Relaxed surfaces of LiScO2 (Pnma)

Miller indices refer to the conventional cell with roughly a = 10.6 Å, b = 3.2 Å, c = 5.0 Å. A slab's termination, or an adsorbate's site, needn't be the most stable one. Unless it was free, the lattice is the bulk crystal's, which may come from another functional.

A (101) slab (24 Li, 48 O and 24 Sc atoms), relaxed in r2SCAN:
96
Lattice="6.2092 0 0 0 11.4376 0 0 0 28.5215" pbc="T T F"
Li 2.272 9.156 7.586
Li 5.376 9.156 7.586
Li 1.651 1.324 8.149
Li 4.756 1.324 8.149
O 2.262 10.957 8.105
O 5.367 10.957 8.105
O 2.361 3.045 8.565
O 5.466 3.045 8.565
O 0.732 8.489 8.619
O 3.836 8.489 8.619
Sc 0.807 4.4 8.922
Sc 3.912 4.4 8.922
O 2.351 5.731 9.173
O 5.456 5.731 9.173
Sc 0.704 10.528 9.364
Sc 3.808 10.528 9.364
Sc 2.293 7.689 9.885
Sc 5.398 7.689 9.885
O 0.858 1.01 10.164
O 3.962 1.01 10.164
Sc 2.409 2.269 10.632
Sc 5.513 2.269 10.632
O 2.289 9.739 10.702
O 5.394 9.739 10.702
O 0.821 3.805 10.853
O 3.926 3.805 10.853
Li 2.376 5.223 11.171
Li 5.481 5.223 11.171
O 0.746 7.218 11.25
O 3.851 7.218 11.25
Li 0.739 9.2 11.884
Li 3.844 9.2 11.884
Li 2.271 11.23 11.973
Li 5.376 11.23 11.973
O 2.344 1.768 12.61
O 5.449 1.768 12.61
Li 0.814 3.946 12.805
Li 3.919 3.946 12.805
O 2.339 5.273 13.098
O 5.444 5.273 13.098
O 0.773 10.709 13.227
O 3.878 10.709 13.227
Sc 0.779 6.762 13.282
Sc 3.884 6.762 13.282
O 2.331 8.066 13.752
O 5.436 8.066 13.752
Sc 0.785 1.349 13.936
Sc 3.89 1.349 13.936
Sc 2.334 9.99 14.524
Sc 5.439 9.99 14.524
O 0.788 3.273 14.708
O 3.892 3.273 14.708
O 2.346 0.631 15.234
O 5.451 0.631 15.234
Sc 2.34 4.578 15.179
Sc 5.445 4.578 15.179
O 0.78 6.066 15.362
O 3.885 6.066 15.362
Li 2.305 7.394 15.656
Li 5.409 7.394 15.656
O 0.775 9.572 15.851
O 3.879 9.572 15.851
Li 0.848 0.11 16.487
Li 3.953 0.11 16.487
Li 2.38 2.14 16.577
Li 5.485 2.14 16.577
O 2.373 4.121 17.21
O 5.478 4.121 17.21
Li 0.743 6.117 17.29
Li 3.847 6.117 17.29
O 2.298 7.535 17.607
O 5.402 7.535 17.607
O 0.83 1.601 17.759
O 3.934 1.601 17.759
Sc 0.71 9.071 17.828
Sc 3.815 9.071 17.828
O 2.261 10.33 18.297
O 5.366 10.33 18.297
Sc 0.826 3.65 18.576
Sc 3.931 3.65 18.576
Sc 2.416 0.812 19.096
Sc 5.52 0.812 19.096
O 0.768 5.608 19.288
O 3.873 5.608 19.288
Sc 2.312 6.939 19.538
Sc 5.416 6.939 19.538
O 2.387 2.851 19.842
O 5.492 2.851 19.842
O 0.758 8.294 19.896
O 3.862 8.294 19.896
Li 1.468 10.016 20.311
Li 4.572 10.016 20.311
O 0.857 0.383 20.356
O 3.961 0.383 20.356
Li 0.848 2.184 20.875
Li 3.952 2.184 20.875

A (001) slab (12 Li, 24 O and 12 Sc atoms), relaxed in r2SCAN:
48
Lattice="3.1046 0 0 0 10.2392 0 0 0 31.7926" pbc="T T F"
Li 0.776 9.362 7.687
O 2.328 0.183 8.331
O 0.776 7.954 8.921
Sc 0.776 1.275 9.358
Sc 2.328 8.765 9.886
Li 2.328 6.025 10.01
O 2.328 2.338 10.119
O 0.776 10.134 10.789
O 0.776 5.009 10.88
O 2.328 7.474 11.459
Li 2.328 0.949 11.701
Sc 2.328 3.759 11.651
Sc 0.776 6.496 12.44
Li 0.776 9.319 12.571
O 0.776 2.728 12.662
O 2.328 5.256 13.274
O 2.328 0.152 13.443
O 0.776 7.879 13.99
Li 0.776 4.197 14.128
Sc 0.776 1.398 14.274
Sc 2.328 8.853 14.983
Li 2.328 6.023 15.089
O 2.328 2.369 15.256
O 0.776 10.089 15.833
O 0.776 4.969 15.96
O 2.328 7.488 16.537
Li 2.328 0.903 16.704
Sc 2.328 3.733 16.81
Sc 0.776 6.518 17.518
Li 0.776 9.316 17.665
O 0.776 2.76 17.803
O 2.328 5.272 18.35
O 2.328 0.136 18.519
O 0.776 7.848 19.13
Li 0.776 4.2 19.222
Sc 0.776 1.376 19.352
Li 2.328 6.069 20.092
Sc 2.328 8.879 20.142
O 2.328 2.354 20.333
O 0.776 10.128 20.913
O 0.776 5.015 21.004
O 2.328 7.458 21.674
Li 2.328 0.906 21.783
Sc 2.328 3.646 21.907
Sc 0.776 6.394 22.434
O 0.776 2.835 22.872
O 2.328 5.303 23.461
Li 0.776 4.242 24.106

A (102) slab (20 Li, 40 O and 20 Sc atoms), relaxed in r2SCAN with the first 44 atoms held:
80
Lattice="3.1046 0 0 0 21.1031 0 0 0 30.056" pbc="T T F"
O 0.776 4.116 11.738
O 2.328 19.449 11.713
O 0.776 16.903 11.84
O 2.328 14.208 11.852
Li 0.776 0.496 12.396
Sc 2.328 10.503 12.375
Li 0.776 5.851 12.714
O 0.776 11.899 12.933
Sc 0.776 18.801 12.936
O 2.328 1.73 12.99
Sc 2.328 15.932 12.987
Li 2.328 7.778 13.21
Sc 0.776 3.126 13.548
Li 2.328 13.133 13.528
O 2.328 17.829 14.083
O 0.776 20.524 14.071
O 2.328 9.513 14.186
O 0.776 15.283 14.211
O 2.328 4.272 14.325
O 0.776 6.967 14.313
Sc 2.328 0.567 14.848
Li 0.776 11.663 14.869
Li 0.776 17.018 15.187
O 0.776 1.963 15.406
Sc 0.776 8.865 15.409
Sc 2.328 5.996 15.46
O 2.328 12.897 15.463
Li 2.328 18.946 15.683
Li 2.328 3.197 16.001
Sc 0.776 14.293 16.021
O 0.776 10.588 16.544
O 2.328 7.893 16.556
O 0.776 5.347 16.684
O 2.328 20.68 16.659
O 2.328 15.439 16.798
O 0.776 18.134 16.786
Li 0.776 1.727 17.342
Sc 2.328 11.734 17.321
Li 0.776 7.082 17.66
O 2.328 2.961 17.936
O 0.776 13.13 17.879
Sc 2.328 17.163 17.933
Sc 0.776 20.032 17.882
Li 2.328 9.009 18.156
Li 0.776 20.548 7.598
O 2.328 0.615 8.013
Li 2.328 6.715 8.492
Sc 0.776 1.871 8.802
O 0.776 19.43 9.082
O 2.328 3.071 9.352
O 0.776 5.848 9.375
O 2.328 8.393 9.372
Li 0.776 10.325 9.853
Sc 2.328 20.367 9.889
O 0.776 0.825 10.489
Sc 2.328 4.831 10.485
Sc 0.776 7.697 10.484
O 2.328 11.748 10.529
Li 2.328 17.637 10.804
Li 2.328 2.034 11.114
Sc 0.776 13.008 11.226
O 2.328 6.651 11.663
O 0.776 9.421 11.651
Sc 0.776 4.402 18.491
Li 2.328 14.426 18.491
O 0.776 0.752 19.047
O 2.328 19.111 19.025
O 0.776 16.564 19.096
O 0.776 8.21 19.238
O 2.328 10.68 19.185
O 2.328 5.478 19.274
Sc 2.328 1.88 19.65
Li 0.776 18.217 19.911
Sc 0.776 9.944 20.238
O 0.776 3.191 20.372
Sc 2.328 7.151 20.484
Li 2.328 4.387 20.977
O 2.328 9.139 21.525
O 0.776 6.608 21.61
Li 0.776 8.305 22.434
